Relaxed structures from a DFT study of the aqueous cleavage of the Si-Ge bond of Si(SiH3)2(OH)-GeH3 (a cluster model of SiGe) by HF; 3 further explicit waters

They can include metastable forms and fragments. Learned potentials proposed many of the starting structures.

The reactants' complex (1 F, 1 Ge, 17 H, 4 O and 3 Si atoms, singlet), relaxed in B3LYP-D4 in a continuum of water:
26
pbc="F F F"
O 0.381 0.23 -1.232
Si -1.156 -0.088 -0.642
Si -2.193 -1.793 -1.889
Si -2.36 1.92 -0.813
Ge -1.058 -0.762 1.662
F 3.274 -1.184 1.431
O 2.393 0.915 2.196
O 1.721 2.27 0.01
O 2.064 -1.8 -0.934
H 2.555 -1.618 -0.102
H -1.442 -3.072 -1.768
H -2.268 -1.433 -3.331
H -3.575 -2.01 -1.383
H -2.489 2.358 -2.229
H -3.722 1.723 -0.25
H -1.678 2.999 -0.048
H -0.65 0.412 2.581
H -0.03 -1.897 1.859
H -2.435 -1.274 2.136
H 2.885 -0.284 1.765
H 1.577 0.763 2.7
H 2.119 1.463 1.402
H 1.227 1.585 -0.504
H 1.076 2.974 0.176
H 2.744 -1.875 -1.621
H 1.041 -0.52 -1.172

The products' complex (1 F, 1 Ge, 17 H, 4 O and 3 Si atoms, singlet), relaxed in B3LYP-D4 in a continuum of water:
26
pbc="F F F"
O -0.744 0.08 1.078
Si 0.621 0.046 1.983
Si 2.254 1.575 1.23
Si 1.283 -2.204 2.183
Ge 1.065 -0.163 -2.41
F 0.222 0.545 3.499
O -1.901 -1.682 -0.703
O -1.724 2.162 -0.169
O -2.809 0.538 -2.074
H -1.094 0.929 0.66
H 2.949 1.027 0.038
H 1.626 2.874 0.873
H 3.256 1.8 2.305
H 2.428 -2.309 3.125
H 1.699 -2.732 0.859
H 0.153 -3.02 2.701
H 0.536 1.155 -1.823
H 1.28 -1.18 -1.279
H 2.406 0.097 -3.121
H -2.196 1.666 -0.888
H -1.202 -2.133 -1.2
H -1.425 -1.152 -0.023
H 0.052 -0.723 -3.423
H -2.419 2.612 0.334
H -3.777 0.511 -2.101
H -2.538 -0.316 -1.654

An intermediate (1 F, 1 Ge, 17 H, 4 O and 3 Si atoms, singlet), relaxed in B3LYP-D4 in a continuum of water:
26
pbc="F F F"
O -0.312 -0.853 1.265
Si 0.188 -1.046 -0.377
Si 0.501 0.853 -1.719
Si 0.668 -3.165 -1.266
Ge 2.676 -0.841 0.362
F -1.552 -1.157 -0.768
O -3.336 0.783 -0.302
O -1.926 1.073 1.809
O -0.527 3.237 1.661
H -1.28 0.293 1.649
H 0.734 2.052 -0.862
H -0.619 1.201 -2.643
H 1.727 0.676 -2.549
H -0.488 -3.903 -1.855
H 1.267 -4.052 -0.227
H 1.688 -3.006 -2.34
H 3.271 0.607 0.427
H 3.74 -1.595 -0.501
H 2.97 -1.379 1.807
H 0.407 -0.862 1.915
H -2.755 0.061 -0.638
H -3.249 1.505 -0.944
H -2.552 1.063 0.992
H -1.371 1.931 1.765
H 0.049 3.36 2.434
H 0.08 3.165 0.905

An intermediate (1 F, 1 Ge, 17 H, 4 O and 3 Si atoms, singlet), relaxed in B3LYP-D4 in a continuum of water:
26
pbc="F F F"
O -0.601 0.586 -0.292
Si -0.641 -0.563 -1.477
Si -2.867 -0.797 -2.193
Si 1.006 -0.181 -3.123
Ge 2.232 2.035 0.125
F -0.247 -2.002 -0.76
O -0.966 -2.527 1.987
O -1.098 0.029 2.216
O 0.955 0.935 3.448
H -0.977 0.3 1.249
H -3.29 0.45 -2.882
H -2.983 -1.938 -3.136
H -3.75 -1.035 -1.021
H 0.705 -1.04 -4.3
H 2.356 -0.525 -2.611
H 0.972 1.242 -3.544
H 2.692 2.044 1.663
H 3.62 1.489 -0.43
H 2.539 3.577 -0.124
H 0.3 1.092 -0.184
H -0.276 -2.951 2.522
H -0.662 -2.612 1.064
H -1.037 -0.996 2.213
H -0.284 0.4 2.73
H 1.557 1.342 2.789
H 0.742 1.648 4.071
